Relaxed crystal structures

NdRh2As2 (P4/nmm), relaxed in r2SCAN:
{"group": "P4/nmm", "origin": 2, "cell": {"a": 4.282, "c": 9.894}, "sites": [["Nd", "2c", 0.25, 0.25, 0.2553], ["Rh", "2a", 0.75, 0.25, 0], ["Rh", "2c", 0.25, 0.25, 0.6175], ["As", "2b", 0.75, 0.25, 0.5], ["As", "2c", 0.25, 0.25, 0.8632]]}

NdAgAs2 (Pnma), relaxed in r2SCAN:
{"group": "Pnma", "cell": {"a": 21.362, "b": 4.029, "c": 4.075}, "sites": [["Nd", "4c", 0.1152, 0.25, 0.7265], ["Ag", "4c", 0.2502, 0.25, 0.2249], ["As", "4c", 0.0019, 0.25, 0.1977], ["As", "4c", 0.3384, 0.25, 0.7254]]}

CsNdRu4As4 (P4/mmm), relaxed in r2SCAN:
{"group": "P4/mmm", "cell": {"a": 4.183, "c": 12.319}, "sites": [["Nd", "1a", 0, 0, 0], ["Cs", "1d", 0.5, 0.5, 0.5], ["Ru", "4i", 0, 0.5, 0.2066], ["As", "2h", 0.5, 0.5, 0.1132], ["As", "2g", 0, 0, 0.3087]]}

NdSn4As5 (R-3m), relaxed in r2SCAN:
{"group": "R-3m", "cell": {"a": 4.11, "c": 50.948}, "sites": [["Nd", "3a", 0, 0, 0], ["Sn", "6c", 0, 0, 0.1999], ["Sn", "6c", 0, 0, 0.4008], ["As", "6c", 0, 0, 0.1048], ["As", "6c", 0, 0, 0.2974], ["As", "3b", 0, 0, 0.5]]}

NdMg5As4 (P-3m1), relaxed in r2SCAN:
{"group": "P-3m1", "cell": {"a": 4.299, "c": 13.865}, "sites": [["Nd", "1a", 0, 0, 0], ["Mg", "1b", 0, 0, 0.5], ["Mg", "2d", "1/3", "2/3", 0.8099], ["Mg", "2d", "1/3", "2/3", 0.3292], ["As", "2d", "1/3", "2/3", 0.1326], ["As", "2d", "1/3", "2/3", 0.6127]]}

Nd2Zn4Ga2As7 (P-3m1), relaxed in r2SCAN:
{"group": "P-3m1", "cell": {"a": 4.104, "c": 23.57}, "sites": [["Nd", "2d", "1/3", "2/3", 0.0766], ["Zn", "2c", 0, 0, 0.1897], ["Zn", "2d", "1/3", "2/3", 0.5463], ["Ga", "2d", "1/3", "2/3", 0.3251], ["As", "1a", 0, 0, 0], ["As", "2c", 0, 0, 0.2926], ["As", "2d", "1/3", "2/3", 0.4303], ["As", "2d", "1/3", "2/3", 0.8468]]}

Nd2Zn4Sb2As3 (R-3m), relaxed in r2SCAN:
{"group": "R-3m", "cell": {"a": 4.206, "c": 53.082}, "sites": [["Nd", "6c", 0, 0, 0.3], ["Zn", "6c", 0, 0, 0.0818], ["Zn", "6c", 0, 0, 0.1834], ["Sb", "6c", 0, 0, 0.1315], ["As", "3a", 0, 0, 0], ["As", "6c", 0, 0, 0.4004]]}

NdZn4SbAs3 (R3m), relaxed in r2SCAN:
{"group": "R3m", "cell": {"a": 4.138, "c": 41.936}, "sites": [["Nd", "3a", 0, 0, 0], ["As", "3a", 0, 0, 0.3768], ["Zn", "3a", 0, 0, 0.7299], ["As", "3a", 0, 0, 0.7887], ["Zn", "3a", 0, 0, 0.1317], ["Zn", "3a", 0, 0, 0.8481], ["Sb", "3a", 0, 0, 0.2076], ["Zn", "3a", 0, 0, 0.2702], ["As", "3a", 0, 0, 0.6234]]}

Nd2Cd4Sb2As3 (R-3m), relaxed in r2SCAN:
{"group": "R-3m", "cell": {"a": 4.399, "c": 55.739}, "sites": [["Nd", "6c", 0, 0, 0.3026], ["Cd", "6c", 0, 0, 0.079], ["Cd", "6c", 0, 0, 0.1843], ["Sb", "6c", 0, 0, 0.1296], ["As", "3a", 0, 0, 0], ["As", "6c", 0, 0, 0.3941]]}

CsNdRu4As4 (P4/mmm), relaxed in PBEsol:
{"group": "P4/mmm", "cell": {"a": 4.157, "c": 12.061}, "sites": [["Nd", "1a", 0, 0, 0], ["Cs", "1d", 0.5, 0.5, 0.5], ["Ru", "4i", 0, 0.5, 0.2086], ["As", "2h", 0.5, 0.5, 0.1126], ["As", "2g", 0, 0, 0.3137]]}
